Relaxed crystal structures

NdIrAsH (P4/nmm), relaxed in r2SCAN:
{"group": "P4/nmm", "origin": 2, "cell": {"a": 4.052, "c": 7.884}, "sites": [["Nd", "2c", 0.25, 0.25, 0.3303], ["Ir", "2a", 0.75, 0.25, 0], ["As", "2c", 0.25, 0.25, 0.8141], ["H", "2b", 0.75, 0.25, 0.5]]}

ZrTiAsH (P4/nmm), relaxed in r2SCAN:
{"group": "P4/nmm", "origin": 2, "cell": {"a": 3.702, "c": 8.188}, "sites": [["Zr", "2c", 0.25, 0.25, 0.3497], ["Ti", "2a", 0.75, 0.25, 0], ["As", "2c", 0.25, 0.25, 0.7739], ["H", "2b", 0.75, 0.25, 0.5]]}

SrRhAsH (P4/nmm), relaxed in r2SCAN:
{"group": "P4/nmm", "origin": 2, "cell": {"a": 4.09, "c": 8.538}, "sites": [["Sr", "2c", 0.25, 0.25, 0.342], ["Rh", "2a", 0.75, 0.25, 0], ["As", "2c", 0.25, 0.25, 0.8407], ["H", "2b", 0.75, 0.25, 0.5]]}

LiRhIrAs (P4/nmm), relaxed in r2SCAN:
{"group": "P4/nmm", "origin": 2, "cell": {"a": 4.156, "c": 5.947}, "sites": [["Li", "2c", 0.25, 0.25, 0.2448], ["Rh", "2a", 0.75, 0.25, 0], ["As", "2c", 0.25, 0.25, 0.7512], ["Ir", "2b", 0.75, 0.25, 0.5]]}

BaRhAsH (P4/nmm), relaxed in r2SCAN:
{"group": "P4/nmm", "origin": 2, "cell": {"a": 4.207, "c": 9.292}, "sites": [["Ba", "2c", 0.25, 0.25, 0.3313], ["Rh", "2a", 0.75, 0.25, 0], ["As", "2c", 0.25, 0.25, 0.8637], ["H", "2b", 0.75, 0.25, 0.5]]}

CaTiAsH (P4/nmm), relaxed in r2SCAN:
{"group": "P4/nmm", "origin": 2, "cell": {"a": 4.023, "c": 8.485}, "sites": [["Ca", "2c", 0.25, 0.25, 0.3633], ["Ti", "2a", 0.75, 0.25, 0], ["As", "2c", 0.25, 0.25, 0.8097], ["H", "2b", 0.75, 0.25, 0.5]]}

ThTiAsH (P4/nmm), relaxed in r2SCAN:
{"group": "P4/nmm", "origin": 2, "cell": {"a": 3.94, "c": 8.936}, "sites": [["Th", "2c", 0.25, 0.25, 0.3317], ["Ti", "2a", 0.75, 0.25, 0], ["As", "2c", 0.25, 0.25, 0.8014], ["H", "2b", 0.75, 0.25, 0.5]]}

LaTiAsH (P4/nmm), relaxed in r2SCAN:
{"group": "P4/nmm", "origin": 2, "cell": {"a": 4.01, "c": 8.995}, "sites": [["La", "2c", 0.25, 0.25, 0.3395], ["Ti", "2a", 0.75, 0.25, 0], ["As", "2c", 0.25, 0.25, 0.8075], ["H", "2b", 0.75, 0.25, 0.5]]}

LaRuAsH (P4/nmm), relaxed in r2SCAN:
{"group": "P4/nmm", "origin": 2, "cell": {"a": 4.178, "c": 7.839}, "sites": [["La", "2c", 0.25, 0.25, 0.3272], ["Ru", "2a", 0.75, 0.25, 0], ["As", "2c", 0.25, 0.25, 0.8373], ["H", "2b", 0.75, 0.25, 0.5]]}

LiRhPtAs (P4/nmm), relaxed in r2SCAN:
{"group": "P4/nmm", "origin": 2, "cell": {"a": 4.37, "c": 5.691}, "sites": [["Li", "2c", 0.25, 0.25, 0.2556], ["Rh", "2a", 0.75, 0.25, 0], ["As", "2c", 0.25, 0.25, 0.7664], ["Pt", "2b", 0.75, 0.25, 0.5]]}

ThTiAsH (P4/nmm), relaxed in PBEsol:
{"group": "P4/nmm", "origin": 2, "cell": {"a": 3.914, "c": 8.744}, "sites": [["Th", "2c", 0.25, 0.25, 0.334], ["Ti", "2a", 0.75, 0.25, 0], ["As", "2c", 0.25, 0.25, 0.7996], ["H", "2b", 0.75, 0.25, 0.5]]}

SrZrAsH (P4/nmm), relaxed in PBEsol:
{"group": "P4/nmm", "origin": 2, "cell": {"a": 4.29, "c": 8.859}, "sites": [["Sr", "2c", 0.25, 0.25, 0.3628], ["Zr", "2a", 0.75, 0.25, 0], ["As", "2c", 0.25, 0.25, 0.809], ["H", "2b", 0.75, 0.25, 0.5]]}

BaIrAsH (P4/nmm), relaxed in r2SCAN:
{"group": "P4/nmm", "origin": 2, "cell": {"a": 4.122, "c": 9.495}, "sites": [["Ba", "2c", 0.25, 0.25, 0.3325], ["Ir", "2a", 0.75, 0.25, 0], ["As", "2c", 0.25, 0.25, 0.8564], ["H", "2b", 0.75, 0.25, 0.5]]}

ThNbAsH (P4/nmm), relaxed in PBEsol:
{"group": "P4/nmm", "origin": 2, "cell": {"a": 3.973, "c": 8.677}, "sites": [["Th", "2c", 0.25, 0.25, 0.3351], ["Nb", "2a", 0.75, 0.25, 0], ["As", "2c", 0.25, 0.25, 0.7896], ["H", "2b", 0.75, 0.25, 0.5]]}

ThNbAsH (P4/nmm), relaxed in r2SCAN:
{"group": "P4/nmm", "origin": 2, "cell": {"a": 3.996, "c": 8.905}, "sites": [["Th", "2c", 0.25, 0.25, 0.3312], ["Nb", "2a", 0.75, 0.25, 0], ["As", "2c", 0.25, 0.25, 0.793], ["H", "2b", 0.75, 0.25, 0.5]]}

CaTcAsH (P4/nmm), relaxed in r2SCAN:
{"group": "P4/nmm", "origin": 2, "cell": {"a": 3.954, "c": 8.261}, "sites": [["Ca", "2c", 0.25, 0.25, 0.3573], ["Tc", "2a", 0.75, 0.25, 0], ["As", "2c", 0.25, 0.25, 0.8147], ["H", "2b", 0.75, 0.25, 0.5]]}

LaMoAsH (P4/nmm), relaxed in r2SCAN:
{"group": "P4/nmm", "origin": 2, "cell": {"a": 4.002, "c": 8.939}, "sites": [["La", "2c", 0.25, 0.25, 0.3327], ["Mo", "2a", 0.75, 0.25, 0], ["As", "2c", 0.25, 0.25, 0.8156], ["H", "2b", 0.75, 0.25, 0.5]]}

PaTiAsH (P4/nmm), relaxed in r2SCAN:
{"group": "P4/nmm", "origin": 2, "cell": {"a": 3.992, "c": 8.029}, "sites": [["Pa", "2c", 0.25, 0.25, 0.3601], ["Ti", "2a", 0.75, 0.25, 0], ["As", "2c", 0.25, 0.25, 0.7812], ["H", "2b", 0.75, 0.25, 0.5]]}
